Relaxed structures: amorphous Ni60Co24Hf16

A learned potential made each cell by melting and quenching, and DFT then relaxed it at 0 K.

A cell of the glass, with its volume free (24 Co, 16 Hf and 60 Ni atoms), relaxed in r2SCAN:
100
Lattice="10.6929 0 0 0 10.6929 0 0 0 10.6929" pbc="T T T"
Hf 0.04 2.333 0.003
Ni 8.342 3.479 0.245
Ni 6.422 10.404 0.259
Hf 4.279 1.049 0.386
Ni 4.35 8.902 0.444
Ni 9.184 7.127 0.524
Ni 6.165 3.039 0.742
Ni 10.356 4.865 0.68
Ni 8.396 9.36 0.728
Ni 1.701 0.62 1.053
Ni 7.204 5.552 1.136
Ni 2.703 2.821 1.437
Ni 0.757 6.817 1.61
Hf 7.776 1.292 1.671
Ni 5.443 7.173 1.705
Co 10.172 0.348 1.836
Hf 4.688 4.601 1.916
Ni 3.132 6.554 1.875
Ni 9.742 3.075 2.153
Hf 2.249 8.993 2.2
Ni 7.591 7.789 2.348
Ni 10.037 8.586 2.398
Ni 5.266 1.836 2.627
Ni 7.475 3.683 2.747
Hf 9.19 5.8 2.804
Hf 5.516 9.755 2.846
Ni 3.2 0.601 2.924
Hf 1.495 4.63 2.978
Ni 1.019 2.051 3.058
Ni 8.302 9.956 3.105
Ni 6.391 5.879 3.527
Ni 3.352 2.896 3.744
Ni 4.446 7.526 3.784
Ni 0.706 10.535 3.82
Ni 9.404 1.38 3.861
Ni 2.18 6.887 4.065
Ni 7.061 1.176 4.195
Ni 10.075 3.679 4.315
Ni 3.903 5.197 4.434
Co 0.392 8.264 4.453
Hf 5.833 3.428 4.59
Co 8.695 7.786 4.576
Ni 2.741 9.378 4.652
Ni 4.705 0.809 4.902
Ni 8.098 4.935 4.942
Ni 7.036 9.748 5.047
Ni 2.302 1.138 5.116
Co 0.046 5.931 5.129
Co 9.419 9.999 5.225
Ni 1.516 3.449 5.323
Co 6.509 7.423 5.336
Ni 4.858 9.165 5.482
Ni 8.276 2.653 5.598
Ni 5.754 5.413 6.048
Ni 3.807 3 6.097
Co 3.98 7.095 6.146
Hf 10.585 1.625 6.183
Ni 0.955 9.984 6.229
Co 2.305 5.336 6.312
Co 1.809 7.667 6.338
Ni 6.119 2.033 6.582
Ni 9.898 4.18 6.65
Co 8.745 6.35 6.57
Co 10.185 8.149 6.598
Co 8.083 0.608 6.76
Co 7.9 8.617 6.896
Co 5.933 10.544 7.056
Hf 3.211 10.323 7.224
Ni 7.522 4.06 7.297
Ni 2.064 2.01 7.353
Co 0.243 6.151 7.573
Ni 5.63 8.268 7.576
Co 5.285 3.845 7.781
Co 7.002 6.423 7.896
Co 9.679 10.054 7.874
Ni 3.012 4.037 8.16
Co 4.697 6.007 8.211
Ni 4.339 1.699 8.305
Ni 9.284 2.379 8.333
Co 2.363 6.375 8.421
Co 1.144 8.603 8.376
Ni 0.666 3.767 8.529
Ni 0.639 0.683 8.739
Ni 3.649 8.229 8.744
Co 9.158 7.847 8.804
Co 7.451 9.838 8.803
Hf 6.833 2.005 9.119
Hf 8.984 5.085 9.143
Ni 5.028 10.135 9.144
Ni 2.366 2.171 9.696
Ni 6.399 4.811 9.703
Co 0.332 6.679 9.848
Ni 2.581 10.12 9.862
Ni 8.922 0.611 10.031
Ni 4.35 3.545 10.055
Hf 6.646 7.646 10.172
Hf 2.125 4.845 10.545
Ni 4.3 6.313 10.466
Ni 2.274 7.765 10.588
Hf 0.06 9.419 10.57

A cell of the glass, with its volume free (24 Co, 16 Hf and 60 Ni atoms), relaxed in r2SCAN:
100
Lattice="10.6885 0 0 0 10.6885 0 0 0 10.6885" pbc="T T T"
Co 8.856 3.77 0.114
Ni 2.386 0.505 0.177
Ni 8.269 6.314 0.158
Ni 0.429 2.588 0.312
Ni 5.56 6.654 0.539
Ni 0.9 8.997 0.597
Ni 4.9 0.438 0.847
Ni 9.317 1.216 0.859
Co 10.567 5.104 0.939
Co 6.664 4.511 0.988
Hf 2.69 3.087 1.117
Co 5.729 8.932 1.129
Hf 2.048 6.651 1.432
Ni 7.312 0.026 1.465
Ni 10.003 7.302 1.634
Ni 5.302 2.749 1.744
Co 7.68 7.987 1.72
Ni 3.014 9.427 1.791
Ni 4.342 5.019 1.916
Ni 7.82 2.769 2.137
Ni 9.531 9.536 2.226
Ni 8.575 5.302 2.324
Hf 0.958 0.309 2.45
Ni 3.453 1.052 2.551
Hf 10.259 3.201 2.717
Ni 6.378 6.159 2.673
Ni 4.175 7.506 2.661
Ni 0.955 8.408 3.112
Ni 5.013 9.941 3.076
Ni 8.953 0.903 3.185
Ni 2.134 4.541 3.173
Co 0.186 5.758 3.298
Co 4.069 3.202 3.617
Co 7.596 9.68 3.578
Hf 6.294 1.38 3.684
Ni 6.563 4.093 3.748
Co 6.17 8.046 3.77
Ni 1.865 2.232 3.957
Hf 9.103 7.525 4.136
Co 4.569 5.487 4.245
Ni 3.001 9.494 4.191
Ni 2.44 6.738 4.293
Co 10.194 9.92 4.597
Ni 8.257 2.638 4.679
Ni 8.894 4.933 4.685
Co 3.966 1.155 4.828
Ni 10.395 1.55 4.912
Ni 0.396 3.83 4.99
Ni 6.781 6.188 5.133
Ni 5.723 10.123 5.353
Ni 8.204 0.185 5.481
Ni 1.706 0.42 5.552
Ni 5.247 3.074 5.635
Ni 0.31 6.057 5.62
Hf 2.789 4.17 5.716
Hf 4.479 7.791 5.748
Hf 1.316 8.498 5.831
Ni 7.39 8.55 5.765
Ni 7.248 4.107 6.363
Ni 9.581 8.394 6.621
Co 3.717 10.387 6.587
Ni 5.067 5.322 6.697
Ni 8.978 2.047 6.799
Ni 0.981 2.33 6.844
Co 8.605 6.175 6.751
Co 9.721 4.199 6.881
Ni 3.413 2.048 7.031
Co 2.601 6.382 6.988
Hf 6.569 1.134 7.165
Hf 10.309 0.053 7.319
Co 6.63 7.247 7.443
Co 1.106 4.629 7.745
Ni 0.234 6.823 7.801
Ni 2.894 8.67 7.834
Ni 5.356 9.33 7.868
Co 7.812 9.505 7.942
Ni 5.471 3.2 8.028
Ni 2.036 0.237 8.186
Ni 3.441 4.488 8.377
Ni 7.988 3.294 8.48
Ni 4.482 6.908 8.474
Co 8.724 7.414 8.687
Co 10.296 2.795 8.807
Ni 0.645 8.923 8.863
Ni 8.628 0.984 9.048
Co 9.613 5.129 9.036
Ni 2.033 2.54 9.126
Hf 6.577 5.284 9.116
Hf 4.201 1.17 9.238
Ni 2.096 6.921 9.281
Co 6.603 8.029 9.661
Ni 6.437 10.395 9.752
Ni 0.251 0.464 9.904
Ni 1.429 4.699 10.028
Co 10.613 6.978 10.121
Hf 3.764 8.781 10.188
Ni 4.729 3.616 10.27
Ni 3.667 5.687 10.42
Hf 9.018 9.432 10.404
Hf 6.858 2.105 10.468

A cell of the glass, with its volume free (24 Co, 16 Hf and 60 Ni atoms), relaxed in r2SCAN:
100
Lattice="10.6847 0 0 0 10.6847 0 0 0 10.6847" pbc="T T T"
Ni 9.527 1.608 0.136
Hf 6.497 5.04 0.142
Ni 2.666 7.726 0.052
Co 2.365 3.631 0.238
Co 9.074 8.132 0.159
Co 4.676 2.991 0.34
Hf 7.053 1.574 0.419
Co 2.923 1.177 0.721
Ni 6.801 7.646 0.895
Ni 8.583 3.96 1.084
Co 0.356 6.825 1.05
Co 0.846 10.117 1.063
Ni 3.757 9.698 1.241
Ni 6.196 9.902 1.299
Ni 8.707 10.295 1.329
Ni 0.697 1.874 1.567
Ni 2.422 5.837 1.732
Ni 8.731 6.31 1.756
Ni 4.911 1.174 1.991
Co 4.377 4.606 2.088
Hf 4.567 7.406 2.075
Hf 0.234 4.486 2.181
Co 10.12 8.501 2.24
Ni 6.408 3.228 2.33
Co 1.897 8.251 2.275
Ni 9.044 2.124 2.414
Ni 2.786 2.701 2.397
Ni 6.531 5.837 2.541
Ni 10.293 0.189 3.085
Hf 2.39 0.272 3.2
Hf 7.649 8.401 3.212
Ni 5.149 9.843 3.389
Hf 7.197 0.855 3.529
Ni 1.115 6.405 3.743
Ni 0.523 2.483 3.827
Ni 2.366 4.352 3.841
Ni 4.596 2.629 3.851
Hf 8.181 4.183 3.92
Ni 9.48 6.503 3.964
Ni 3.395 6.394 4.093
Co 5.277 4.887 4.298
Ni 3.228 8.821 4.302
Ni 5.288 7.769 4.612
Hf 0.461 8.753 4.567
Ni 7.135 6.418 4.748
Ni 9.182 1.984 4.908
Co 2.532 2.227 4.946
Co 10.603 4.48 4.994
Ni 8.969 10.225 5.005
Ni 6.548 2.756 5.2
Ni 0.614 0.551 5.278
Ni 6.669 9.545 5.416
Hf 4.748 0.619 5.579
Ni 8.815 7.997 5.716
Ni 0.101 6.628 6
Ni 4.432 3.52 6.104
Ni 2.376 7.511 6.093
Co 2.429 10.092 6.108
Ni 8.712 5.568 6.166
Ni 7.356 0.924 6.347
Hf 2.228 4.865 6.317
Co 4.549 6.115 6.266
Ni 0.52 2.666 6.447
Ni 6.457 4.749 6.494
Ni 4.404 8.72 6.733
Ni 9.672 0.711 6.94
Ni 8.401 3.113 6.919
Co 2.906 2.076 7.112
Hf 6.71 7.509 7.053
Ni 0.14 9.045 7.065
Ni 8.294 9.559 7.473
Ni 1.246 0.512 7.825
Ni 6.041 10.296 7.919
Co 3.75 0.05 8.003
Hf 10.249 4.738 7.967
Ni 1.08 6.794 8.018
Hf 5.927 2.584 8.111
Ni 9.386 7.357 8.133
Ni 2.377 8.795 8.144
Ni 7.759 5.159 8.343
Co 3.352 6.615 8.299
Co 10.131 2.18 8.554
Ni 1.587 3.369 8.599
Co 3.821 4.178 8.602
Ni 5.515 5.833 8.595
Ni 7.953 1.029 8.694
Ni 3.41 1.943 9.317
Ni 7.41 7.196 9.43
Hf 10.013 10.196 9.386
Co 8.353 3.312 9.501
Hf 4.909 8.426 9.616
Ni 0.556 8.115 9.787
Co 7.372 9.578 9.857
Ni 1.1 1.453 10.02
Co 1.509 5.602 10.021
Co 2.415 10.113 9.954
Ni 4.96 0.379 10.163
Ni 9.354 5.761 10.186
Ni 10.653 3.679 10.401
Co 3.88 5.589 10.497

A cell of the glass, with its volume free (24 Co, 16 Hf and 60 Ni atoms), relaxed in r2SCAN:
100
Lattice="10.6997 0 0 0 10.6997 0 0 0 10.6997" pbc="T T T"
Ni 2.967 0.053 0.14
Ni 9.477 2.878 0.057
Ni 9.797 8.983 0.085
Ni 1.56 2.072 0.16
Hf 1.571 8.11 0.243
Co 7.693 5.265 0.328
Ni 0.623 4.263 0.472
Co 4.161 2.35 0.58
Ni 10.029 6.454 0.561
Ni 0.776 10.562 0.573
Co 5.765 6.662 0.658
Ni 4.035 8.512 0.821
Co 3.533 5.943 1.04
Ni 9.129 0.831 1.074
Hf 6.935 2.694 1.1
Co 4.844 0.32 1.445
Ni 6.39 8.75 1.464
Ni 2.6 3.743 1.741
Ni 9.286 4.442 1.846
Ni 8.64 9.393 2.032
Ni 2.598 1.389 2.249
Ni 0.428 2.61 2.231
Co 5.856 4.955 2.274
Ni 0.037 8.034 2.284
Ni 6.955 0.304 2.439
Hf 8.15 6.856 2.448
Ni 2.618 9.792 2.412
Hf 1.056 5.655 2.54
Ni 2.782 7.547 2.789
Co 8.863 2.328 2.931
Ni 4.593 3.06 2.863
Co 5.114 7.174 2.87
Hf 0.136 10.59 2.887
Ni 4.933 9.465 3.19
Ni 3.547 5.286 3.432
Ni 6.625 2.207 3.781
Co 7.749 4.512 3.821
Ni 7.147 8.837 3.8
Ni 4.301 0.983 3.952
Ni 10.27 4.058 3.978
Ni 8.564 0.332 4.229
Ni 10.152 6.48 4.241
Ni 9.424 8.661 4.175
Hf 2.266 2.915 4.317
Ni 1.24 8.496 4.372
Ni 2.024 0.334 4.529
Co 5.787 5.693 4.495
Co 10.528 1.807 4.611
Ni 3.658 9.562 5.126
Co 8.38 2.756 5.331
Ni 1.419 5.22 5.285
Ni 7.776 6.88 5.32
Ni 5.526 8.018 5.266
Hf 6.226 10.694 5.32
Co 5.145 2.676 5.532
Ni 10.64 10.228 5.472
Co 3.998 4.66 5.623
Hf 3.03 7.192 5.688
Co 9.252 5.063 5.824
Ni 8.299 9.447 6.056
Co 0.162 3.401 6.219
Ni 6.921 4.543 6.303
Ni 1.185 1.252 6.541
Hf 10.281 7.831 6.491
Ni 2.646 3.091 6.848
Co 5.225 6.244 6.83
Co 1.855 9.591 6.791
Hf 3.826 0.804 6.993
Hf 9.276 0.906 7.067
Co 6.794 2.246 7.179
Ni 4.637 8.976 7.342
Co 0.137 5.468 7.529
Ni 8.943 3.472 7.637
Ni 2.546 5.289 7.565
Hf 7.008 8.053 7.63
Co 8.333 5.842 7.829
Ni 6.645 10.66 7.913
Ni 1.629 7.471 7.992
Hf 4.872 3.888 8.07
Ni 8.845 9.499 8.584
Ni 1.668 0.581 8.749
Hf 0.703 3.061 8.714
Ni 0.455 9.354 8.777
Co 9.915 7.246 9.002
Ni 2.95 9.208 9.015
Ni 6.341 6.062 9.113
Co 8.127 1.728 9.21
Ni 3.346 2.067 9.157
Ni 7.263 3.874 9.183
Hf 3.887 6.762 9.163
Ni 4.733 10.648 9.413
Ni 5.796 1.927 9.519
Ni 9.587 4.9 9.545
Ni 10.158 0.762 9.616
Ni 1.259 5.859 9.664
Ni 5.64 8.537 9.697
Co 2.9 4.209 10.097
Ni 7.861 7.639 10.341
Hf 7.295 10.344 10.486
Ni 5.253 4.427 10.615
